Relaxed structures from a DFT study of these cases:
- MoCl5 adsorbed on a full inhibitor layer of pivalic acid (bound by tBuCOOH + OH* → C5H9O2* + H2O; 2.8 per nm²) on amorphous SiO2 with 4.1 OH per nm²
- the reaction [C5H9O2]* + MoCl5 → Cl* + [C5H9O2]MoCl4 at a full inhibitor layer of pivalic acid (bound by tBuCOOH + OH* → C5H9O2* + H2O; 2.8 per nm²) on amorphous SiO2 with 4.1 OH per nm²
- the reaction O-H* + MoCl5 → O-MoCl4* + HCl at a full inhibitor layer of pivalic acid (bound by tBuCOOH + OH* → C5H9O2* + H2O; 2.8 per nm²) on amorphous SiO2 with 4.1 OH per nm²
- MoCl5 adsorbed on a full inhibitor layer of pivalic acid (bound by tBuCOOH + OH* → C5H9O2* + H2O; 2.8 per nm²), less one molecule per cell, on amorphous SiO2 with 4.1 OH per nm²
- the reaction O-H* + MoCl5 → O-MoCl4* + HCl at a full inhibitor layer of pivalic acid (bound by tBuCOOH + OH* → C5H9O2* + H2O; 2.8 per nm²), less one molecule per cell, on amorphous SiO2 with 4.1 OH per nm²
- the reaction [C5H9O2]* + MoCl5 → Cl* + [C5H9O2]MoCl4 at a full inhibitor layer of pivalic acid (bound by tBuCOOH + OH* → C5H9O2* + H2O; 2.8 per nm²), less one molecule per cell, on amorphous SiO2 with 4.1 OH per nm²

They can include metastable forms and reference structures, such as a clean host or a free molecule. Learned potentials proposed many of the starting structures, and made any amorphous part.

A slab (C10ClH27O61Si29), relaxed in r2SCAN+rVV10 with the first 34 atoms held:
128
Lattice="12.0481 0 0 -0.1842 12.0409 0 0 0 27.5" pbc="T T F"
H 6.495 8.504 6
H 1.397 2.37 6.221
H 5.891 4.253 6.189
H 11.44 11.547 6.235
O 0.269 11.591 6.618
O 0.771 2.226 6.933
O 8.161 3.645 7.092
H 10.633 4.226 7.212
Si 6.606 3.958 7.436
Si 6.571 8.685 7.449
Si 0.771 0.764 7.654
O 7.192 10.182 7.743
H 2.94 4.14 7.884
Si 9.444 3.98 8.027
O 5.941 2.668 8.148
O 7.549 7.546 8.092
O 5.076 8.57 8.086
O 2.237 0.405 8.21
O 6.488 5.182 8.481
O 9.145 0.083 8.704
O 11.695 0.874 8.784
O 9.067 5.368 8.81
O 3.884 10.753 8.875
O 9.703 2.679 8.951
Si 7.654 6.183 8.968
Si 7.948 10.878 9
Si 3.326 0.06 9.347
Si 10.2 1.178 9.301
Si 4.285 9.267 9.312
O 8.806 9.659 9.647
O 2.968 8.441 9.835
O 6.863 11.426 10.101
O 5.329 9.28 10.562
O 2.308 11.819 10.685
Si 3.01 4.305 9.331
O 3.007 5.899 9.473
O 4.469 1.164 9.659
Si 5.358 2.516 9.664
O 4.379 3.749 9.985
O 1.799 3.609 10.158
O 7.311 6.467 10.514
Si 2.848 7.027 10.589
O 6.518 2.611 10.808
O 10.338 1.107 10.903
Si 9.195 9.484 11.214
O 1.413 6.796 11.31
O 11.725 3.292 11.55
O 10.668 10.047 11.478
O 4.14 7.033 11.585
Si 1.295 3.332 11.674
O 9.021 7.977 11.732
Si 7.092 11.492 11.705
O 9.018 3.178 11.769
Si 10.44 2.386 11.904
Si 4.987 8.392 11.922
Si 7.589 2.436 12.011
Si 7.693 7.066 11.956
Si 2.008 0.302 12.131
O 7.948 0.859 12.075
O 8.159 10.354 12.108
O 1.963 1.936 12.212
O 0.313 11.851 12.356
O 6.426 7.94 12.52
O 1.69 4.583 12.66
O 5.838 11.313 12.706
Si 1.163 6.131 12.78
Si 11.429 10.619 12.78
O 4.003 9.251 12.876
O 8.083 5.904 12.984
O 0.277 9.381 13.283
O 2.749 11.623 13.254
O 10.723 1.835 13.388
O 11.704 6.147 13.385
O 7.067 2.767 13.515
O 1.934 7.199 13.751
O 10.355 11.242 13.86
Si 3.367 10.285 13.955
H 7.838 10.103 14.207
Si 10.278 0.706 14.432
Si 1.136 8.504 14.351
Si 5.946 11.279 14.36
Si 8.545 5.731 14.526
O 9.138 4.234 14.647
O 7.163 10.345 14.849
O 6.218 0.745 14.909
O 8.774 1.048 14.88
Si 7.364 1.869 14.852
O 9.702 6.793 14.94
O 2.268 9.525 14.881
O 4.55 10.73 14.941
H 1.917 1.625 14.996
Si 11.303 6.533 14.953
H 4.652 5.867 15.084
O 7.145 6.057 15.32
O 0.04 7.908 15.375
H 1.75 3.327 15.48
H 9.549 3.905 15.457
H 5.535 8.151 15.644
O 11.337 0.793 15.709
C 1.968 2.318 15.836
O 11.838 5.444 15.999
H 11.496 4.542 16.12
C 4.534 5.635 16.142
H 2.988 2.301 16.222
C 11.679 1.928 16.331
O 10.95 2.906 16.302
H 4.683 4.563 16.277
H 3.51 5.878 16.434
Cl 7.16 2.91 16.571
H 1.201 11.815 16.637
C 6.947 6.104 16.664
C 5.328 7.944 16.694
H 4.298 8.237 16.906
C 1.003 1.897 16.967
C 5.507 6.448 17.005
H 5.993 8.561 17.299
O 7.844 5.915 17.443
C 1.367 0.493 17.454
H 0.859 3.92 17.775
H 2.361 0.524 17.902
C 1.073 2.906 18.112
H 0.664 0.139 18.209
H 2.08 2.894 18.532
C 5.265 6.175 18.486
H 5.398 5.116 18.713
H 4.245 6.458 18.747
H 0.37 2.651 18.906
H 5.958 6.739 19.11

A molecule (C5Cl4H9MoO2, net moment 1 μB), relaxed in r2SCAN+rVV10:
21
C5Cl4H9MoO2
C 1.501 -1.318 0.682
C 0.595 -0.706 -0.39
C -0.433 -1.75 -0.874
C 1.407 -0.174 -1.569
C -0.212 0.4 0.214
O -0.689 0.337 1.396
O -0.531 1.457 -0.422
H 0.92 -1.687 1.526
H 2.221 -0.587 1.052
H 2.052 -2.152 0.247
H 0.104 -2.583 -1.329
H -1.027 -2.129 -0.042
H -1.106 -1.323 -1.618
H 2.109 0.596 -1.248
H 1.975 -0.995 -2.01
H 0.762 0.252 -2.336
Mo -1.681 2.18 1.186
Cl 0.238 3.205 1.974
Cl -3.466 0.995 0.301
Cl -2.503 1.985 3.259
Cl -2.235 3.998 0

A molecule (C5Cl4H9MoO2, net moment 1 μB), relaxed in r2SCAN+rVV10:
21
C5Cl4H9MoO2
C 0.966 -0.188 1.871
C 0.436 -0.72 0.543
C -0.651 -1.784 0.774
C 1.573 -1.307 -0.307
C -0.194 0.389 -0.243
O -0.672 0.204 -1.412
O -0.31 1.581 0.187
H 1.415 -1.009 2.43
H 0.166 0.243 2.474
H 1.724 0.58 1.717
H -0.216 -2.615 1.331
H -1.482 -1.378 1.353
H -1.038 -2.16 -0.172
H 2.343 -0.559 -0.506
H 2.03 -2.134 0.238
H 1.198 -1.681 -1.26
Mo -1.277 2.206 -1.584
Cl 0.822 2.658 -2.45
Cl -2.104 1.818 -3.628
Cl -3.273 1.576 -0.591
Cl -1.455 4.281 -0.765
